Relaxed crystal structures

GaPO4 (C2221), relaxed in SCAN:
{"group": "C222_1", "cell": {"a": 6.907, "b": 6.966, "c": 6.856}, "sites": [["Ga", "4a", 0.1819, 0, 0], ["P", "4b", 0, 0.3216, 0.25], ["O", "8c", 0.0243, 0.2002, 0.0653], ["O", "8c", 0.1789, 0.4482, 0.2804]]}
